Relaxed structures: Al0.5Ga0.5As0.1875Sb0.8125/GaSb on GaSb(001)

Each layer is strained to the substrate's lattice, and an alloy is one quasirandom cell.

Bulk Al0.5Ga0.5As0.1875Sb0.8125, strained in its (001) plane (8 Al, 3 As, 8 Ga and 13 Sb atoms), relaxed in r2SCAN+rVV10:
32
Lattice="8.6394 0 0 0 8.6394 0 0 0 11.9776" pbc="T T T"
Al 4.342 0.117 0.633
Ga 4.395 4.242 0.735
Al 8.627 8.638 0.718
Al 8.53 4.312 0.825
Sb 2.184 0.002 2.228
Sb 6.461 0.013 2.227
Sb 2.176 4.306 2.216
As 6.448 4.298 2.204
Al 6.462 6.361 3.628
Al 6.473 2.271 3.656
Al 2.163 2.177 3.78
Ga 2.185 6.449 3.754
Sb 8.596 2.201 5.25
Sb 4.355 6.443 5.249
Sb 8.611 6.434 5.237
Sb 4.358 2.193 5.26
Al 8.622 0.008 6.744
Ga 4.34 8.633 6.722
Ga 4.415 4.322 6.825
Ga 8.545 4.307 6.845
Sb 2.189 0.017 8.272
Sb 6.454 0.008 8.272
Sb 2.178 4.307 8.259
As 6.461 4.306 8.261
Ga 6.468 6.377 9.648
Al 6.378 2.269 9.731
Ga 2.266 2.19 9.83
Ga 2.17 6.457 9.755
As 4.357 2.21 11.226
Sb 8.62 2.193 11.213
Sb 8.604 6.439 11.212
Sb 4.355 6.452 11.225

A superlattice of the two layers (14 Al, 4 As, 34 Ga and 44 Sb atoms), relaxed in r2SCAN:
96
Lattice="8.6394 0 0 0 8.6394 0 0 0 36.2956" pbc="T T T"
Al 4.314 0.002 0.716
Al 0.006 8.631 0.709
Ga 4.402 4.321 0.762
Al 8.525 4.323 0.782
Sb 2.159 4.326 2.209
As 6.467 4.32 2.203
Sb 6.484 8.633 2.231
Sb 2.156 8.624 2.277
Al 6.474 2.273 3.638
Al 6.484 6.36 3.65
Al 2.158 2.191 3.773
Ga 2.159 6.437 3.785
Sb 4.359 2.197 5.242
Sb 8.592 2.208 5.242
Sb 4.354 6.442 5.241
Sb 8.606 6.434 5.274
Al 8.619 0.02 6.747
Ga 4.339 8.637 6.711
Ga 4.417 4.321 6.815
Ga 8.539 4.301 6.854
Sb 2.189 0.021 8.264
Sb 6.451 0.013 8.265
Sb 2.18 4.303 8.252
As 6.455 4.303 8.257
Ga 6.466 6.376 9.635
Al 6.376 2.271 9.722
Ga 2.17 6.456 9.743
Ga 2.268 2.191 9.822
As 4.361 2.214 11.21
Sb 8.616 2.197 11.2
Sb 8.601 6.437 11.198
Sb 4.357 6.452 11.212
Al 4.352 0.122 12.583
Al 8.615 0 12.671
Ga 4.394 4.241 12.7
Al 8.529 4.313 12.792
Sb 2.187 0.008 14.143
Sb 6.456 0.018 14.192
Sb 2.176 4.304 14.185
As 6.447 4.295 14.174
Al 6.475 2.271 15.632
Al 6.454 6.363 15.588
Al 2.165 2.15 15.719
Ga 2.194 6.479 15.677
Sb 8.63 6.461 17.148
Sb 4.343 2.176 17.219
Sb 8.617 2.178 17.207
Sb 4.34 6.461 17.204
Ga 0.006 4.333 18.73
Ga 4.344 8.635 18.718
Ga 8.618 8.626 18.695
Ga 4.316 4.323 18.752
Sb 2.156 8.634 20.215
Sb 2.155 4.324 20.264
Sb 6.487 4.327 20.259
Sb 6.487 8.63 20.258
Ga 2.157 2.149 21.764
Ga 6.487 2.159 21.773
Ga 2.159 6.489 21.772
Ga 6.483 6.478 21.787
Sb 0.004 2.156 23.301
Sb 4.32 2.156 23.292
Sb 0.004 6.483 23.306
Sb 4.318 6.483 23.301
Ga 0.001 0.001 24.83
Ga 4.32 0.002 24.825
Ga 0.003 4.318 24.826
Ga 4.318 4.317 24.822
Sb 2.162 0.001 26.35
Sb 6.479 0 26.35
Sb 2.162 4.318 26.351
Sb 6.48 4.318 26.351
Ga 2.161 2.158 27.875
Ga 6.48 2.156 27.878
Ga 2.161 6.48 27.873
Ga 6.48 6.482 27.876
Sb 0.003 2.155 29.401
Sb 4.317 2.156 29.401
Sb 0.003 6.484 29.398
Sb 4.318 6.482 29.401
Ga 4.311 0 30.934
Ga 0 4.32 30.915
Ga 4.321 4.318 30.918
Ga 0.008 8.638 30.935
Sb 2.159 4.32 32.434
Sb 6.481 4.321 32.435
Sb 6.478 8.638 32.441
Sb 2.161 8.637 32.485
Ga 2.152 2.187 33.984
Ga 6.488 2.161 33.954
Ga 2.163 6.45 33.99
Ga 6.477 6.478 33.958
Sb 4.335 2.184 35.494
Sb 8.625 2.178 35.505
Sb 4.337 6.461 35.502
Sb 8.622 6.456 35.494
